Relaxed structures: Fm-3m HoS(100) on Fm-3m Cu(100)

4 cells of HoS(100) on 9 of Cu(100), with [01-1] along [011]; the film is strained by −1.9% and −1.9% in the plane and +0.5% along its normal. The learned potential PET-MAD placed the film on the substrate, for up to three pairs of terminations. DFT then relaxed up to 6 Å on each side of the interface, with the rest of the substrate held and the rest of the film rigid, and the same atoms of each slab alone.

The interface (63 Cu, 20 Ho and 20 S atoms), relaxed in r2SCAN+rVV10:
103
Lattice="7.5718 0 0 0 7.5718 0 0 0 38.4" pbc="T T F"
Cu 0 2.523 6.881
Cu 2.524 2.523 6.881
Cu 5.048 2.523 6.881
Cu 0 5.047 6.881
Cu 2.524 5.047 6.881
Cu 5.048 5.047 6.881
Cu 0 7.57 6.881
Cu 2.524 7.57 6.881
Cu 5.048 7.57 6.881
Cu 1.261 1.261 8.599
Cu 3.785 1.261 8.599
Cu 6.309 1.261 8.599
Cu 1.261 3.784 8.599
Cu 3.785 3.784 8.599
Cu 6.309 3.784 8.599
Cu 1.261 6.308 8.599
Cu 3.785 6.308 8.599
Cu 6.309 6.308 8.599
Cu 0.001 0.001 10.376
Cu 2.525 0.001 10.376
Cu 5.048 0.001 10.376
Cu 0.001 2.525 10.376
Cu 2.525 2.525 10.376
Cu 5.048 2.525 10.376
Cu 0.001 5.049 10.376
Cu 2.525 5.049 10.376
Cu 5.048 5.049 10.376
Cu 1.262 1.262 12.13
Cu 3.786 1.262 12.13
Cu 6.31 1.262 12.13
Cu 1.262 3.786 12.13
Cu 3.786 3.786 12.13
Cu 6.31 3.786 12.13
Cu 1.262 6.31 12.13
Cu 3.786 6.31 12.13
Cu 6.31 6.31 12.13
Cu 0.016 0.016 13.917
Cu 2.508 0.016 13.917
Cu 5.048 0.021 13.923
Cu 0.015 2.509 13.917
Cu 2.508 2.509 13.917
Cu 5.048 2.504 13.924
Cu 0.02 5.046 13.923
Cu 2.503 5.046 13.923
Cu 5.048 5.046 13.921
Cu 3.756 3.756 15.642
Cu 6.34 3.756 15.643
Cu 3.757 6.338 15.636
Cu 6.339 6.338 15.637
Cu 3.743 1.264 15.718
Cu 6.354 1.264 15.719
Cu 1.262 3.741 15.722
Cu 1.262 6.351 15.715
Cu 1.262 1.265 15.808
Cu 5.048 5.049 17.232
Cu 5.048 2.539 17.381
Cu 2.54 5.048 17.374
Cu 7.556 5.048 17.377
Cu 5.048 7.556 17.369
Cu 2.54 2.539 17.588
Cu 7.556 2.539 17.591
Cu 2.541 7.555 17.568
Cu 7.556 7.555 17.572
Ho 5.057 4.997 19.841
Ho 5.058 1.213 19.92
Ho 1.271 4.995 19.921
Ho 1.271 1.213 20.041
S 3.167 3.107 20.278
S 6.947 3.107 20.277
S 3.167 6.888 20.283
S 6.948 6.888 20.282
S 5.057 1.212 22.84
S 1.271 4.998 22.841
S 5.057 4.998 22.835
S 1.271 1.212 22.866
Ho 3.158 3.099 22.979
Ho 6.956 3.099 22.979
Ho 3.159 6.897 22.981
Ho 6.956 6.897 22.98
Ho 1.271 1.212 25.665
Ho 5.057 1.212 25.665
S 3.164 3.105 25.665
S 6.95 3.105 25.665
Ho 1.271 4.998 25.665
Ho 5.057 4.998 25.665
S 3.164 6.891 25.665
S 6.95 6.891 25.665
S 1.27 1.212 28.382
S 5.056 1.212 28.382
S 1.27 4.997 28.382
S 5.056 4.997 28.382
Ho 3.164 3.104 28.475
Ho 6.95 3.104 28.475
Ho 3.164 6.889 28.475
Ho 6.95 6.889 28.475
Ho 1.27 1.212 31.026
Ho 5.056 1.212 31.026
Ho 1.27 4.998 31.026
Ho 5.056 4.998 31.026
S 3.163 3.106 31.378
S 6.949 3.106 31.378
S 3.163 6.892 31.378
S 6.949 6.892 31.378

The strained slab of Fm-3m HoS(100) alone (20 Ho and 20 S atoms), relaxed in r2SCAN+rVV10:
40
Lattice="7.5718 0 0 0 7.5718 0 0 0 25.6" pbc="T T F"
S 3.167 3.106 7.169
S 6.953 3.106 7.169
S 3.167 6.892 7.169
S 6.953 6.892 7.169
Ho 1.274 1.213 7.559
Ho 5.06 1.213 7.559
Ho 1.274 4.999 7.559
Ho 5.06 4.999 7.559
Ho 3.167 3.106 10.045
Ho 6.953 3.106 10.045
Ho 3.167 6.891 10.045
Ho 6.953 6.891 10.045
S 1.274 1.213 10.133
S 5.06 1.213 10.133
S 1.274 4.999 10.133
S 5.06 4.999 10.133
Ho 1.274 1.213 12.803
Ho 5.06 1.213 12.803
S 3.167 3.106 12.803
S 6.953 3.106 12.803
Ho 1.274 4.999 12.803
Ho 5.06 4.999 12.803
S 3.167 6.891 12.803
S 6.953 6.891 12.803
S 1.273 1.212 15.52
S 5.059 1.212 15.52
S 1.273 4.998 15.52
S 5.059 4.998 15.52
Ho 3.166 3.104 15.613
Ho 6.952 3.104 15.613
Ho 3.166 6.89 15.613
Ho 6.952 6.89 15.613
Ho 1.273 1.213 18.164
Ho 5.059 1.213 18.164
Ho 1.273 4.999 18.164
Ho 5.059 4.999 18.164
S 3.166 3.107 18.516
S 6.952 3.107 18.516
S 3.166 6.893 18.516
S 6.952 6.893 18.516
